Relaxed structures from a DFT study of the gas-phase ligand exchange Ga(C2H5)3 + Si2H6 → GaH(C2H5)2 + CH3CH2SiH2SiH3

They can include metastable forms and fragments. Learned potentials proposed many of the starting structures.

The products' complex (6 C, 1 Ga, 21 H and 2 Si atoms, singlet), relaxed in ωB97X-D3(BJ):
30
pbc="F F F"
Ga 0.998 0.304 -0.957
C 2.768 -0.015 -0.134
H 3.525 0.346 -0.854
H 2.869 0.641 0.747
C 3.056 -1.472 0.243
H 2.337 -1.847 0.991
H 2.981 -2.139 -0.631
H 4.065 -1.603 0.672
C -2.597 -0.21 0.034
H -3.467 -0.886 -0.026
H -2.355 0.064 -1.006
C -2.933 1.032 0.869
H -2.073 1.716 0.935
H -3.773 1.598 0.434
H -3.215 0.757 1.898
C 0.235 2.129 -1.006
H 0.607 2.607 -1.931
H -0.86 2.078 -1.129
C 0.608 2.983 0.211
H 1.702 3.086 0.311
H 0.188 4.002 0.161
H 0.25 2.531 1.153
Si -0.749 -3.145 -0.495
H 0.699 -3.462 -0.553
H -1.296 -3.004 -1.868
H -1.453 -4.277 0.172
Si -1.161 -1.197 0.715
H 0.357 -0.822 -1.874
H -1.373 -1.493 2.16
H 0.059 -0.304 0.755
